Relaxed structures: P42/mnm RuO2(100) on F-43m GaSb(110)

2 cells of RuO2(100) on 1 of GaSb(110), with [010] along [1-10]; the film is strained by −1.8% and −3.3% in the plane and +3.4% along its normal. The learned potential PET-MAD placed the film on the substrate, for up to three pairs of terminations. DFT then relaxed up to 6 Å on each side of the interface, with the rest of the substrate held and the rest of the film rigid, and the same atoms of each slab alone.

The interface (11 Ga, 24 O, 12 Ru and 11 Sb atoms), relaxed in r2SCAN+rVV10:
58
Lattice="4.3202 0 0 0 6.1097 0 0 0 50.4" pbc="T T F"
Sb 2.155 1.736 6.765
Ga 4.313 0.458 7.545
Ga 2.165 3.026 9.103
Sb 0.003 4.568 9.231
Sb 2.163 1.552 11.338
Ga 0.003 0.015 11.374
Ga 2.16 3.055 13.52
Sb 0 4.582 13.52
Ga 0 0 15.68
Sb 2.16 1.527 15.68
Ga 2.16 3.055 17.84
Sb 0 4.582 17.84
Ga 0 0 20
Sb 2.16 1.527 20
Ga 2.16 3.055 22.16
Sb 0 4.582 22.16
Ga 0.018 0.005 24.307
Sb 2.18 1.527 24.325
Sb 4.316 4.538 26.41
Ga 2.144 3.061 26.499
Ga 0.121 0.172 28.338
Sb 2.302 1.604 28.646
O 0.26 3.04 30.237
O 0.211 5.928 30.199
Ru 1.012 1.467 31.104
Ru 0.889 4.466 31.279
O 1.925 6.014 31.945
O 1.9 2.96 32.009
O 4.052 1.413 32.597
O 4.038 4.473 32.694
Ru 3.148 2.925 33.49
Ru 3.15 6.021 33.47
O 2.233 1.412 34.349
O 2.25 4.478 34.339
O 0.085 2.941 34.938
O 0.083 6.004 34.937
Ru 0.961 1.416 35.805
Ru 0.969 4.474 35.797
O 1.827 2.944 36.699
O 1.827 5.999 36.699
O 3.985 1.421 37.204
O 3.985 4.475 37.204
Ru 3.144 2.938 38.109
Ru 3.144 5.993 38.109
O 2.277 1.411 38.98
O 2.277 4.465 38.98
O 0.118 2.94 39.551
O 0.118 5.995 39.551
Ru 0.998 1.413 40.43
Ru 0.998 4.468 40.43
O 1.889 2.94 41.291
O 1.889 5.995 41.291
O 4.064 1.411 41.902
O 4.064 4.466 41.902
Ru 3.083 2.936 42.746
Ru 3.083 5.991 42.746
O 2.481 1.409 43.674
O 2.481 4.463 43.674

The strained slab of P42/mnm RuO2(100) alone (24 O and 12 Ru atoms), relaxed in r2SCAN+rVV10:
36
Lattice="4.3202 0 0 0 6.1097 0 0 0 26.88" pbc="T T F"
O 0.377 2.944 6.686
O 0.377 5.999 6.687
Ru 0.929 1.417 7.65
Ru 0.929 4.472 7.65
O 1.916 2.944 8.489
O 1.916 5.999 8.489
O 4.058 1.417 9.105
O 4.058 4.472 9.105
Ru 3.168 2.945 9.967
Ru 3.168 5.999 9.967
O 2.271 1.417 10.834
O 2.271 4.472 10.834
O 0.109 2.945 11.416
O 0.109 6 11.416
Ru 0.98 1.418 12.29
Ru 0.98 4.473 12.29
O 1.846 2.944 13.184
O 1.846 5.999 13.184
O 4.003 1.421 13.689
O 4.003 4.475 13.689
Ru 3.162 2.938 14.594
Ru 3.162 5.993 14.594
O 2.295 1.411 15.466
O 2.295 4.465 15.466
O 0.136 2.94 16.036
O 0.136 5.995 16.036
Ru 1.017 1.413 16.915
Ru 1.017 4.468 16.915
O 1.908 2.94 17.777
O 1.908 5.995 17.777
O 4.082 1.411 18.387
O 4.082 4.466 18.387
Ru 3.102 2.936 19.231
Ru 3.102 5.991 19.231
O 2.5 1.409 20.16
O 2.5 4.463 20.16
